Relaxed structures from a DFT study of these cases:
- HfCl4 adsorbed on a full inhibitor layer of (dimethylamino)trimethylsilane (bound by SiMe3(NMe2) + H* → SiC3H9* + C2H7N; 2.7 per nm²) on amorphous MoO3 with 4.1 OH per nm² (a model of molybdenum's native oxide)
- the reaction O-H* + HfCl4 → O-HfCl3* + HCl at a full inhibitor layer of (dimethylamino)trimethylsilane (bound by SiMe3(NMe2) + H* → SiC3H9* + C2H7N; 2.7 per nm²) on amorphous MoO3 with 4.1 OH per nm² (a model of molybdenum's native oxide)
- the reaction O-[C3H9Si]* + HfCl4 → O-HfCl3* + [C3H9Si]Cl at a full inhibitor layer of (dimethylamino)trimethylsilane (bound by SiMe3(NMe2) + H* → SiC3H9* + C2H7N; 2.7 per nm²) on amorphous MoO3 with 4.1 OH per nm² (a model of molybdenum's native oxide)
- HfCl4 adsorbed on a full inhibitor layer of (dimethylamino)trimethylsilane (bound by SiMe3(NMe2) + H* → SiC3H9* + C2H7N; 2.7 per nm²), less one molecule per cell, on amorphous MoO3 with 4.1 OH per nm² (a model of molybdenum's native oxide)
- the reaction O-H* + HfCl4 → O-HfCl3* + HCl at a full inhibitor layer of (dimethylamino)trimethylsilane (bound by SiMe3(NMe2) + H* → SiC3H9* + C2H7N; 2.7 per nm²), less one molecule per cell, on amorphous MoO3 with 4.1 OH per nm² (a model of molybdenum's native oxide)
- the reaction O-[C3H9Si]* + HfCl4 → O-HfCl3* + [C3H9Si]Cl at a full inhibitor layer of (dimethylamino)trimethylsilane (bound by SiMe3(NMe2) + H* → SiC3H9* + C2H7N; 2.7 per nm²), less one molecule per cell, on amorphous MoO3 with 4.1 OH per nm² (a model of molybdenum's native oxide)

They can include metastable forms and reference structures, such as a clean host or a free molecule. Learned potentials proposed many of the starting structures, and made any amorphous part.

A slab (C12Cl4H38HfMo24O75Si4), relaxed in r2SCAN+rVV10 with the first 43 atoms held:
158
Lattice="13 0 0 -6.5 11.2583 0 0 0 30" pbc="T T F"
O -2.151 4.494 6
O -0.95 9.185 7.229
O 8.567 1.091 7.396
Mo -2.117 4.834 7.626
O -1.539 6.527 7.747
O 6.435 5.624 7.984
O 9.152 5.327 8.115
O -0.499 4.087 8.322
O 10.257 3.019 8.43
O 5.813 8.746 8.506
O 2.169 2.164 8.592
O 3.189 4.625 8.637
Mo -1.074 8.255 8.609
O 0.763 7.199 8.722
Mo 8.963 1.84 8.828
O 2.924 8.847 8.979
O 7.749 3.328 9.081
Mo 7.602 5.463 9.164
O -2.623 8.65 9.317
O 4.824 2.537 9.488
Mo 2.947 3.269 9.6
O 0.022 9.267 9.84
O 9.829 0.616 9.915
O -0.38 1.605 9.937
O 7.693 7.056 9.885
Mo 1.635 8.255 9.87
Mo -0.291 3.282 9.985
O -5.095 9.765 10.029
O 7.378 1.193 10.089
Mo 6.277 8.704 10.109
O -2.503 11.09 10.23
Mo 6.331 2.698 10.397
O 1.331 3.843 10.587
O 6.424 4.612 10.554
O -1.199 6.78 10.633
O 5.244 7.024 10.683
O 5.21 9.742 10.908
Mo -3.538 9.984 10.949
O 9.081 5.018 10.977
O -1.529 3.874 11.064
O 2.178 7.141 11.236
O 3.85 4.557 11.278
O 2.118 9.838 11.312
O 3.008 2.04 11.428
Mo 8.992 0.26 11.633
O 9.03 2.466 11.735
Mo 4.911 5.761 11.883
O 5.967 2.45 12.048
O -2.712 8.572 11.961
Mo 9.685 4.043 12.284
Mo -1.47 7.254 12.261
O 7.112 8.261 12.395
O -4.089 10.866 12.367
O 10.273 0.216 12.707
O 0.179 7.829 12.74
O 7.494 0.501 12.851
O -2.015 5.707 12.929
O 0.761 1.783 12.982
Mo 2.706 1.661 13.095
O 6.119 5.065 13.057
O 3.949 6.705 13.067
Mo 2.056 7.364 13.205
O 11.114 3.009 13.457
O 4.505 0.861 13.569
O 8.734 4.469 13.689
O 3.063 3.114 13.864
Mo 6.232 1.191 13.984
Mo 7.011 8.399 14.125
O 2.463 8.785 14.055
Mo -0.513 2.219 14.256
O 1.618 6.14 14.275
O -1.898 7.937 14.399
O 6.51 2.877 14.605
H -1.61 5.302 14.628
O 5.721 9.473 14.584
O 6.762 6.761 14.835
O -4.487 9.063 14.831
O 2.154 0.715 14.94
Mo 6.521 4.797 14.947
H 3.134 9.95 15.013
O 0.236 3.375 15.204
O 6.484 0.268 15.362
O 12.013 0.882 15.36
O -1.681 5.214 15.598
O 5.058 4.857 15.732
O 3.504 10.507 15.746
O -2.516 10.194 15.791
Mo -2.718 8.155 15.911
H 0.736 9.011 15.894
O -3.774 6.765 16.021
O 9.776 2.951 16.144
H 2.772 3.56 16.186
O 7.734 4.686 16.258
Mo -4.092 10.91 16.321
Mo 9.738 4.634 16.391
H 1.431 7.463 16.417
Mo 5.168 10.509 16.51
C 1.154 8.466 16.745
O -5.907 10.606 16.679
H 2.054 8.998 17.044
H 5.59 2.127 17.057
O 5.097 8.807 17.135
C 2.535 3.622 17.249
O -1.468 7.841 17.155
H 1.454 3.546 17.356
O -3.892 9.123 17.427
O 2.9 0.827 17.588
H 2.846 4.612 17.592
H -1.362 2.467 17.699
H 6.647 7.316 17.751
O 10.036 4.867 18.036
C 5.256 2.412 18.057
Si -0.131 8.396 18.068
H -0.171 10.85 18.108
O 4.76 11.059 18.133
Si 3.411 2.34 18.239
H 5.582 3.443 18.231
H 7.936 6.315 18.396
H -0.49 3.761 18.519
H -1.762 10.199 18.509
C -0.87 2.744 18.632
C 7.316 7.192 18.601
C -0.69 10.073 18.672
H 9.117 1.609 18.759
H 5.766 1.77 18.776
H -0.025 2.07 18.78
H 0.165 6.112 18.879
Cl 3.617 6.86 18.864
Si -4.503 8.6 18.906
Hf 4.353 9.083 19.067
H 8.664 3.215 19.345
H -5.899 10.703 19.34
C 0.167 7.097 19.355
H -2.683 7.026 19.454
H 6.727 6.954 19.488
C 9.176 2.288 19.611
Cl 2.329 10.003 19.734
H -0.484 10.222 19.732
H -4.185 10.851 19.679
H 1.147 7.241 19.81
C -5.038 10.172 19.753
C 2.917 2.322 20.027
C -3.16 7.867 19.958
Si 10.943 2.648 20.075
H -0.581 7.1 20.145
H 1.849 2.149 20.171
H -2.401 8.586 20.267
H 8.65 1.829 20.45
H 3.157 3.299 20.458
H 3.466 1.568 20.594
H -2.241 5.029 20.637
H -5.231 10.006 20.811
H -3.636 7.477 20.864
Cl 5.402 8.794 21.114
Cl 11.593 1.027 21.243
C -1.92 4.137 21.179
H -0.89 4.288 21.509
H 10.453 4.028 22.066

A slab (C9Cl3H29HfMo24O75Si3), relaxed in r2SCAN+rVV10 with the first 43 atoms held:
144
Lattice="13 0 0 -6.5 11.2583 0 0 0 30" pbc="T T F"
O -2.151 4.494 6
O -0.95 9.185 7.229
O 8.567 1.091 7.396
Mo -2.117 4.834 7.626
O -1.539 6.527 7.747
O 6.435 5.624 7.984
O 9.152 5.327 8.115
O -0.499 4.087 8.322
O 10.257 3.019 8.43
O 5.813 8.746 8.506
O 2.169 2.164 8.592
O 3.189 4.625 8.637
Mo -1.074 8.255 8.609
O 0.763 7.199 8.722
Mo 8.963 1.84 8.828
O 2.924 8.847 8.979
O 7.749 3.328 9.081
Mo 7.602 5.463 9.164
O -2.623 8.65 9.317
O 4.824 2.537 9.488
Mo 2.947 3.269 9.6
O 0.022 9.267 9.84
O 9.829 0.616 9.915
O -0.38 1.605 9.937
O 7.693 7.056 9.885
Mo 1.635 8.255 9.87
Mo -0.291 3.282 9.985
O -5.095 9.765 10.029
O 7.378 1.193 10.089
Mo 6.277 8.704 10.109
O -2.503 11.09 10.23
Mo 6.331 2.698 10.397
O 1.331 3.843 10.587
O 6.424 4.612 10.554
O -1.199 6.78 10.633
O 5.244 7.024 10.683
O 5.21 9.742 10.908
Mo -3.538 9.984 10.949
O 9.081 5.018 10.977
O -1.529 3.874 11.064
O 2.178 7.141 11.236
O 3.85 4.557 11.278
O 2.118 9.838 11.312
O 3.086 2.07 11.439
Mo 9.014 0.252 11.623
O 9.066 2.444 11.695
Mo 4.911 5.757 11.894
O -2.722 8.583 11.986
O 5.984 2.44 12.052
Mo 9.67 4.03 12.272
Mo -1.506 7.232 12.261
O -4.098 10.903 12.344
O 7.056 8.349 12.473
O 10.296 0.192 12.69
O 0.154 7.756 12.776
O 7.524 0.488 12.851
O 0.875 2.02 12.93
O -2.126 5.741 12.94
Mo 2.794 1.677 13.101
O 6.083 5.055 13.088
O 3.93 6.698 13.071
Mo 2.014 7.264 13.217
O 11.142 3.063 13.416
O 4.542 0.77 13.556
O 8.618 4.376 13.615
O 3.251 3.072 13.924
Mo 6.262 1.116 13.997
Mo -0.471 2.26 14.158
O 1.589 5.956 14.192
Mo 7.071 8.338 14.21
O 2.363 8.632 14.179
O -1.895 7.98 14.491
O 6.557 2.794 14.64
O 12.124 0.672 14.805
O 7.11 6.649 14.768
O 2.135 0.706 14.898
Mo 6.728 4.702 14.926
O -4.446 9.081 14.866
O 5.673 9.155 14.908
H 3.126 9.805 14.946
O 6.523 0.163 15.35
O 0.143 3.238 15.406
O 3.503 10.475 15.581
H -0.69 4.683 15.848
O 5.305 4.885 15.779
O -2.516 10.27 15.889
Mo -2.581 8.234 16.046
O 10.156 3.057 16.067
O -1.361 5.339 16.134
O 7.97 4.627 16.208
O -3.502 6.753 16.32
Mo -4.156 10.91 16.296
Mo 5.123 10.698 16.378
H 2.481 3.776 16.63
Mo 9.961 4.642 16.634
H 1.717 7.408 16.63
O -5.977 10.571 16.601
H 5.177 2.38 16.762
H 1.629 9.169 16.817
H 6.253 7.759 17.223
O -1.219 8.112 17.201
O 11.37 0.912 17.326
C 1.613 8.219 17.356
O -3.942 9.146 17.449
O 2.672 0.838 17.604
C 2.364 3.667 17.71
C 5.103 2.257 17.845
H 7.2 6.392 17.82
H 1.299 3.562 17.93
O 4.753 9.752 17.88
H 2.48 8.192 18.022
H 5.629 1.342 18.12
C 6.795 7.37 18.085
H 2.722 4.589 18.179
H 5.628 3.1 18.303
O 9.973 4.539 18.318
Si 0.053 8.049 18.333
Si 3.324 2.228 18.36
H -0.027 5.597 18.467
Cl 8.552 0.877 18.71
Si -4.853 8.489 18.708
H -0.357 10.41 18.844
H 6.058 7.23 18.881
Hf 10.666 0.037 19.146
H -5.912 10.72 19.07
C -0.074 6.412 19.191
H -3.259 6.664 19.268
C -0.252 9.503 19.443
C -5.508 9.927 19.701
H -0.998 6.307 19.76
C -3.711 7.506 19.793
H 0.764 6.303 19.884
H -1.153 9.379 20.045
H 0.595 9.652 20.117
C 3.086 1.94 20.174
H -2.92 8.126 20.218
H -4.718 10.383 20.304
Cl 11.928 1.563 20.384
H 2.03 1.803 20.416
H 6.712 9.59 20.389
H 3.637 1.06 20.512
H 8.715 7.091 20.627
H 3.452 2.799 20.742
Cl 3.654 9.695 20.807

A slab (C9Cl4H30HfMo24O75Si3), relaxed in r2SCAN+rVV10 with the first 43 atoms held:
146
Lattice="13 0 0 -6.5 11.2583 0 0 0 27.5" pbc="T T F"
O -2.151 4.494 6
O -0.95 9.185 7.229
O 8.567 1.091 7.396
Mo -2.117 4.834 7.626
O -1.539 6.527 7.747
O 6.435 5.624 7.984
O 9.152 5.327 8.115
O -0.499 4.087 8.322
O 10.257 3.019 8.43
O 5.813 8.746 8.506
O 2.169 2.164 8.592
O 3.189 4.625 8.637
Mo -1.074 8.255 8.609
O 0.763 7.199 8.722
Mo 8.963 1.84 8.828
O 2.924 8.847 8.979
O 7.749 3.328 9.081
Mo 7.602 5.463 9.164
O -2.623 8.65 9.317
O 4.824 2.537 9.488
Mo 2.947 3.269 9.6
O 0.022 9.267 9.84
O 9.829 0.616 9.915
O -0.38 1.605 9.937
O 7.693 7.056 9.885
Mo 1.635 8.255 9.87
Mo -0.291 3.282 9.985
O -5.095 9.765 10.029
O 7.378 1.193 10.089
Mo 6.277 8.704 10.109
O -2.503 11.09 10.23
Mo 6.331 2.698 10.397
O 1.331 3.843 10.587
O 6.424 4.612 10.554
O -1.199 6.78 10.633
O 5.244 7.024 10.683
O 5.21 9.742 10.907
Mo -3.538 9.984 10.949
O 9.081 5.018 10.977
O -1.529 3.874 11.064
O 2.178 7.141 11.236
O 3.85 4.557 11.278
O 2.118 9.838 11.312
O 3.033 2.05 11.478
Mo 8.999 0.259 11.62
O 9.05 2.463 11.713
Mo 4.911 5.756 11.885
O 5.953 2.436 12.047
O -2.684 8.612 11.993
Mo 9.682 4.042 12.277
Mo -1.494 7.245 12.255
O 7.278 8.312 12.312
O -4.084 10.883 12.362
O 10.314 0.227 12.644
O 0.171 7.733 12.782
O 7.513 0.516 12.853
O -2.136 5.775 12.941
O 6.131 5.093 13.039
Mo 2.741 1.665 13.147
O 0.826 1.907 13.056
O 3.914 6.66 13.087
Mo 1.961 7.024 13.209
O 11.131 3.087 13.457
O 4.541 0.766 13.633
O 8.66 4.429 13.638
O 1.457 5.527 13.786
O 3.21 3.083 13.911
Mo 6.272 1.202 13.997
Mo 7.158 8.402 14.044
Mo -0.55 2.216 14.263
O -1.832 8.102 14.524
O 2.167 8.106 14.528
O 5.721 9.304 14.477
O 6.607 2.89 14.58
O 7.111 6.738 14.704
O -4.432 9.136 14.842
Mo 6.755 4.798 14.889
H 2.799 9.488 14.907
O 2.144 0.678 15.014
O 11.915 0.704 14.96
H -2.219 10.704 15.102
O 3.265 10.341 15.158
O 6.577 0.268 15.357
O 0.09 3.197 15.498
H -0.773 4.687 15.673
O 5.319 5.023 15.696
O -1.486 5.347 15.819
O -2.496 10.329 15.957
Mo -2.562 8.243 16.071
O 10.181 3.014 16.236
O 7.973 4.674 16.21
H 1.072 6.255 16.158
O -3.541 6.804 16.205
Mo 4.788 10.306 16.158
Mo -4.447 10.886 16.437
H 1.136 9.553 16.507
Mo 9.934 4.664 16.565
O 6.816 10.527 16.59
Cl 4.469 2.474 16.751
O 4.671 8.793 16.871
C 1.098 6.265 17.247
H 6.597 7.427 17.246
O -1.247 7.98 17.266
H 8.259 1.349 17.406
O -3.942 9.165 17.427
O 10.811 0.143 17.505
H 0.638 5.345 17.614
H 2.15 6.256 17.551
C 1.183 9.34 17.575
O 2.382 0.68 17.781
H 2.234 9.256 17.859
Si 0.299 7.767 17.977
H 0.739 10.186 18.102
O 10.064 4.807 18.243
H 7.5 6.217 18.161
C 7.039 7.204 18.216
C 8.511 1.571 18.445
H -1.233 2.746 18.515
H 8.474 2.653 18.58
Si -4.738 8.481 18.787
Si 10.185 0.894 18.9
Hf 3.836 1.868 18.914
H 6.215 7.145 18.933
H 7.737 1.134 19.081
H 6.654 10.366 19.125
H -2.896 6.922 19.335
C 11.473 2.135 19.369
H -0.635 1.632 19.747
C -5.58 9.859 19.713
Cl -1.842 11.061 19.678
C 0.061 7.55 19.802
Cl 1.972 2.837 19.939
C -3.452 7.698 19.861
H 2.782 10.084 19.95
Cl 5.443 3.215 19.975
H -0.557 6.681 20.035
H 11.106 2.807 20.148
H -4.871 10.606 20.072
C 3.547 10.822 20.194
H 1.045 7.383 20.252
H -2.754 8.431 20.264
H -0.379 8.43 20.272
H 4.495 10.305 20.352
H 6.935 9.417 20.588
H -3.96 7.213 20.701
H 9.761 0.028 21.143

A slab (C9Cl4H30HfMo24O75Si3), relaxed in r2SCAN+rVV10 with the first 43 atoms held:
146
Lattice="13 0 0 -6.5 11.2583 0 0 0 27.5" pbc="T T F"
O -2.151 4.494 6
O -0.95 9.185 7.229
O 8.567 1.091 7.396
Mo -2.117 4.834 7.626
O -1.539 6.527 7.747
O 6.435 5.624 7.984
O 9.152 5.327 8.115
O -0.499 4.087 8.322
O 10.257 3.019 8.43
O 5.813 8.746 8.506
O 2.169 2.164 8.592
O 3.189 4.625 8.637
Mo -1.074 8.255 8.609
O 0.763 7.199 8.722
Mo 8.963 1.84 8.828
O 2.924 8.847 8.979
O 7.749 3.328 9.081
Mo 7.602 5.463 9.164
O -2.623 8.65 9.317
O 4.824 2.537 9.488
Mo 2.947 3.269 9.6
O 0.022 9.267 9.84
O 9.829 0.616 9.915
O -0.38 1.605 9.937
O 7.693 7.056 9.885
Mo 1.635 8.255 9.87
Mo -0.291 3.282 9.985
O -5.095 9.765 10.029
O 7.378 1.193 10.089
Mo 6.277 8.704 10.109
O -2.503 11.09 10.23
Mo 6.331 2.698 10.397
O 1.331 3.843 10.587
O 6.424 4.612 10.554
O -1.199 6.78 10.633
O 5.244 7.024 10.683
O 5.21 9.742 10.907
Mo -3.538 9.984 10.949
O 9.081 5.018 10.977
O -1.529 3.874 11.064
O 2.178 7.141 11.236
O 3.85 4.557 11.278
O 2.118 9.838 11.312
O 3.059 2.06 11.476
Mo 9.01 0.256 11.62
O 9.046 2.457 11.709
Mo 4.914 5.754 11.89
O 5.957 2.427 12.047
O -2.705 8.599 11.985
Mo 9.666 4.039 12.28
Mo -1.5 7.243 12.255
O 7.188 8.313 12.381
O -4.078 10.89 12.363
O 10.313 0.216 12.66
O 7.515 0.504 12.832
O 0.159 7.743 12.778
O 0.846 1.959 13.01
O -2.134 5.773 12.958
Mo 2.753 1.672 13.14
O 6.096 5.06 13.072
O 3.931 6.685 13.077
Mo 1.997 7.157 13.21
O 11.112 3.097 13.443
O 8.626 4.428 13.619
O 4.544 0.752 13.653
O 3.242 3.07 13.933
Mo 6.289 1.16 14.003
O 1.533 5.76 14.026
Mo 7.081 8.397 14.114
Mo -0.52 2.284 14.225
O 2.266 8.431 14.319
O -1.874 8.114 14.498
O 6.635 2.834 14.604
O 5.686 9.344 14.589
O 6.99 6.73 14.759
Mo 6.731 4.756 14.92
O -4.461 9.092 14.879
H 2.821 9.738 14.908
O 2.116 0.718 14.989
O 11.985 0.782 14.968
H -2.28 10.785 15.054
O 6.61 0.181 15.328
O 3.267 10.552 15.293
O 0.117 3.317 15.412
O 5.304 4.876 15.766
H -0.7 4.76 15.859
O -2.54 10.399 15.912
Mo -2.652 8.308 16.013
O -1.386 5.422 16.104
O 10.197 3.102 16.248
O 7.987 4.688 16.196
O -3.556 6.821 16.229
Mo 4.813 10.481 16.251
Mo -4.433 11.002 16.467
O 6.835 10.635 16.633
Mo 9.956 4.733 16.651
H 1.39 7.114 16.666
H 1.632 8.867 16.697
O 4.651 9.01 17.038
Cl 5.062 2.105 17.238
H 6.537 7.514 17.229
O -1.351 8.159 17.235
C 1.469 7.987 17.319
O -3.974 9.275 17.445
O 10.923 0.407 17.556
O 2.39 0.878 17.741
H 8.09 1.005 17.669
H 2.351 7.84 17.949
H 7.482 6.315 18.117
C 6.997 7.289 18.19
H 8.561 2.567 18.348
Cl 1.301 3.641 18.32
O 9.943 4.794 18.34
Si -0.055 8.174 18.345
H -0.099 10.632 18.388
C 8.496 1.5 18.555
Hf 3.34 2.581 18.768
Si -4.816 8.591 18.774
H 6.181 7.198 18.912
Si 10.147 0.794 19.023
H -0.677 5.876 18.995
C -0.218 9.845 19.136
H 6.514 10.418 19.104
H -1.585 2.881 19.303
H 2.905 9.712 19.329
H 7.78 1.36 19.369
H -2.989 7.039 19.384
C -0.256 6.744 19.508
Cl 4.395 4.496 19.628
H -1.199 9.975 19.598
C -5.68 9.965 19.681
C 11.26 1.981 19.9
H 0.732 6.45 19.873
C -3.544 7.831 19.886
H 0.537 9.992 19.911
C 3.466 10.435 19.924
H -4.988 10.751 19.984
H -0.765 1.536 20.113
H 4.432 9.99 20.167
H -2.846 8.569 20.285
H -0.887 6.973 20.366
H 6.886 9.54 20.591
Cl 3.433 1.259 20.691
H -4.061 7.369 20.732
H 10.812 2.287 20.849
H 2.925 10.591 20.861

A slab (C9H30Mo24O75Si3), relaxed in r2SCAN+rVV10 with the first 43 atoms held:
141
Lattice="13 0 0 -6.5 11.2583 0 0 0 27.5" pbc="T T F"
O -2.151 4.494 6
O -0.95 9.185 7.229
O 8.567 1.091 7.396
Mo -2.117 4.834 7.626
O -1.539 6.527 7.747
O 6.435 5.624 7.984
O 9.152 5.327 8.115
O -0.499 4.087 8.322
O 10.257 3.019 8.43
O 5.813 8.746 8.506
O 2.169 2.164 8.592
O 3.189 4.625 8.637
Mo -1.074 8.255 8.609
O 0.763 7.199 8.722
Mo 8.963 1.84 8.828
O 2.924 8.847 8.979
O 7.749 3.328 9.081
Mo 7.602 5.463 9.164
O -2.623 8.65 9.317
O 4.824 2.537 9.488
Mo 2.947 3.269 9.6
O 0.022 9.267 9.84
O 9.829 0.616 9.915
O -0.38 1.605 9.937
O 7.693 7.056 9.885
Mo 1.635 8.255 9.87
Mo -0.291 3.282 9.985
O -5.095 9.765 10.029
O 7.378 1.193 10.089
Mo 6.277 8.704 10.109
O -2.503 11.09 10.23
Mo 6.331 2.698 10.397
O 1.331 3.843 10.587
O 6.424 4.612 10.554
O -1.199 6.78 10.633
O 5.244 7.024 10.683
O 5.21 9.742 10.907
Mo -3.538 9.984 10.949
O 9.081 5.018 10.977
O -1.529 3.874 11.064
O 2.178 7.141 11.236
O 3.85 4.557 11.278
O 2.118 9.838 11.312
O 3.05 2.054 11.46
Mo 9.02 0.254 11.623
O 9.064 2.454 11.716
Mo 4.914 5.754 11.888
O -2.703 8.6 11.99
O 5.973 2.429 12.052
Mo 9.668 4.043 12.285
Mo -1.501 7.243 12.254
O 7.173 8.293 12.371
O -4.082 10.898 12.353
O 10.329 0.203 12.654
O 0.16 7.745 12.776
O 7.54 0.503 12.861
O 0.859 2.048 13.009
O -2.144 5.775 12.954
Mo 2.758 1.696 13.138
O 6.091 5.056 13.08
O 3.935 6.69 13.073
Mo 2.006 7.195 13.208
O 11.121 3.132 13.469
O 4.562 0.751 13.628
O 8.614 4.419 13.621
O 3.308 3.092 13.893
Mo 6.293 1.168 14.004
O 1.556 5.833 14.092
Mo 7.083 8.388 14.105
Mo -0.498 2.331 14.243
O 2.299 8.513 14.254
O -1.862 8.095 14.492
O 6.595 2.842 14.627
O 5.705 9.352 14.596
O 6.965 6.726 14.774
O -4.436 9.043 14.837
O 2.129 0.749 14.919
O 12.021 0.812 14.945
Mo 6.711 4.766 14.924
H 2.893 9.803 14.889
H -2.287 10.762 14.967
O 3.339 10.596 15.305
O 6.578 0.227 15.368
O 0.118 3.341 15.469
H -0.731 4.757 15.835
O 5.292 4.864 15.788
O -2.522 10.403 15.846
Mo -2.644 8.321 16
O -1.41 5.426 16.088
O 7.975 4.699 16.2
O -3.557 6.844 16.249
O 10.179 3.11 16.268
Mo 4.885 10.506 16.274
Mo -4.393 11.058 16.439
H 1.459 7.19 16.499
H 1.606 8.949 16.633
O -6.147 10.646 16.628
Mo 9.934 4.744 16.652
O 4.667 9.046 17.073
C 1.504 8.024 17.203
O -1.329 8.176 17.221
H 6.56 7.639 17.28
O -3.922 9.315 17.432
O 10.98 0.458 17.562
O 2.415 0.918 17.645
H 8.118 0.959 17.701
H 2.407 7.896 17.804
H 7.473 6.423 18.175
C 7.017 7.412 18.242
O 9.928 4.82 18.343
Si 0 8.075 18.268
H 8.551 2.542 18.356
C 8.519 1.476 18.577
H -0.323 5.664 18.607
H 0.045 10.503 18.609
Si -4.728 8.671 18.783
Si 10.203 0.828 19.017
H 6.203 7.361 18.971
H 6.732 10.601 19.165
H -1.612 2.965 19.279
C -0.15 6.518 19.266
H -2.986 7.012 19.337
C -0.093 9.641 19.265
H 7.825 1.322 19.408
H 3.043 9.727 19.364
C -5.477 10.096 19.72
H 0.799 6.349 19.784
H -1.054 9.755 19.767
C 11.28 2.061 19.882
C -3.48 7.827 19.865
C 3.588 10.475 19.944
H -0.944 6.543 20.01
H 0.691 9.666 20.026
H -4.721 10.841 19.976
H -0.727 1.65 20.078
H 4.574 10.067 20.171
H -2.729 8.506 20.268
H -4.011 7.379 20.711
H 7.097 9.717 20.654
H 10.837 2.354 20.837
H 3.058 10.62 20.889

A slab (C9H30Mo24O75Si3), relaxed in r2SCAN+rVV10 with the first 43 atoms held:
141
Lattice="13 0 0 -6.5 11.2583 0 0 0 27.5" pbc="T T F"
O -2.151 4.494 6
O -0.95 9.185 7.229
O 8.567 1.091 7.396
Mo -2.117 4.834 7.626
O -1.539 6.527 7.747
O 6.435 5.624 7.984
O 9.152 5.327 8.115
O -0.499 4.087 8.322
O 10.257 3.019 8.43
O 5.813 8.746 8.506
O 2.169 2.164 8.592
O 3.189 4.625 8.637
Mo -1.074 8.255 8.609
O 0.763 7.199 8.722
Mo 8.963 1.84 8.828
O 2.924 8.847 8.979
O 7.749 3.328 9.081
Mo 7.602 5.463 9.164
O -2.623 8.65 9.317
O 4.824 2.537 9.488
Mo 2.947 3.269 9.6
O 0.022 9.267 9.84
O 9.829 0.616 9.915
O -0.38 1.605 9.937
O 7.693 7.056 9.885
Mo 1.635 8.255 9.87
Mo -0.291 3.282 9.985
O -5.095 9.765 10.029
O 7.378 1.193 10.089
Mo 6.277 8.704 10.109
O -2.503 11.09 10.23
Mo 6.331 2.698 10.397
O 1.331 3.843 10.587
O 6.424 4.612 10.554
O -1.199 6.78 10.633
O 5.244 7.024 10.683
O 5.21 9.742 10.907
Mo -3.538 9.984 10.949
O 9.081 5.018 10.977
O -1.529 3.874 11.064
O 2.178 7.141 11.236
O 3.85 4.557 11.278
O 2.118 9.838 11.312
O 3.027 2.058 11.471
Mo 9.012 0.257 11.622
O 9.053 2.459 11.711
Mo 4.915 5.753 11.885
O -2.686 8.612 11.993
O 5.965 2.437 12.052
Mo 9.669 4.042 12.283
Mo -1.497 7.244 12.254
O 7.257 8.266 12.322
O -4.089 10.892 12.353
O 10.328 0.22 12.644
O 0.168 7.73 12.781
O 7.529 0.511 12.857
O -2.151 5.778 12.945
O 0.818 1.98 13.03
Mo 2.723 1.682 13.145
O 6.097 5.065 13.075
O 3.925 6.674 13.078
Mo 1.974 7.06 13.205
O 11.109 3.107 13.468
O 4.549 0.762 13.619
O 8.624 4.419 13.628
O 1.486 5.573 13.826
O 3.254 3.077 13.914
Mo 6.275 1.189 13.988
Mo 7.146 8.38 14.054
Mo -0.545 2.267 14.263
O -1.823 8.11 14.503
O 2.192 8.181 14.488
O 5.754 9.356 14.479
O 6.581 2.865 14.62
O 7.005 6.73 14.757
O -4.401 9.051 14.809
O 2.118 0.707 14.923
Mo 6.717 4.781 14.921
H 2.866 9.558 14.906
O 11.934 0.77 14.988
H -2.266 10.742 14.993
O 3.334 10.395 15.19
O 6.557 0.26 15.358
O 0.086 3.274 15.484
H -0.776 4.738 15.681
O 5.298 4.902 15.782
O -1.472 5.411 15.861
O -2.503 10.388 15.871
H 1.015 6.443 16.035
Mo -2.569 8.311 16.032
O 7.978 4.701 16.208
O -3.532 6.865 16.242
Mo 4.863 10.317 16.194
O 10.195 3.092 16.265
Mo -4.422 10.996 16.428
Mo 9.937 4.74 16.592
H 1.269 9.758 16.622
O 6.829 10.554 16.601
O 4.708 8.791 16.872
C 1.149 6.452 17.113
O -1.231 8.106 17.231
H 2.225 6.511 17.309
H 6.653 7.513 17.368
O -3.891 9.277 17.429
H 0.783 5.502 17.508
O 10.872 0.134 17.566
O 2.344 0.859 17.644
H 8.481 1.669 17.56
C 1.184 9.501 17.677
Si 0.313 7.886 17.927
H -0.968 2.802 18.149
H 2.194 9.438 18.092
H 0.655 10.318 18.172
O 10.05 4.889 18.275
H 7.617 6.337 18.264
C 7.135 7.313 18.324
C 8.756 1.746 18.612
Si -4.645 8.627 18.811
Si 10.462 1.06 18.916
H 8.704 2.798 18.9
C -1.158 2.288 19.092
H 6.341 7.253 19.074
H 6.711 10.464 19.149
H 8.018 1.195 19.198
H -0.237 1.777 19.387
H -2.789 7.095 19.382
C 0.104 7.53 19.738
C -5.463 10.034 19.715
H -1.394 3.04 19.847
H -0.519 6.652 19.915
C -3.311 7.913 19.878
H -4.756 10.834 19.943
H 1.098 7.315 20.143
H -2.585 8.672 20.172
H 3.173 10.36 20.209
H -0.309 8.368 20.299
C 3.903 11.155 20.37
H 4.87 10.7 20.584
H 7.141 9.652 20.66
H -3.761 7.508 20.789
H 10.09 0.452 21.259
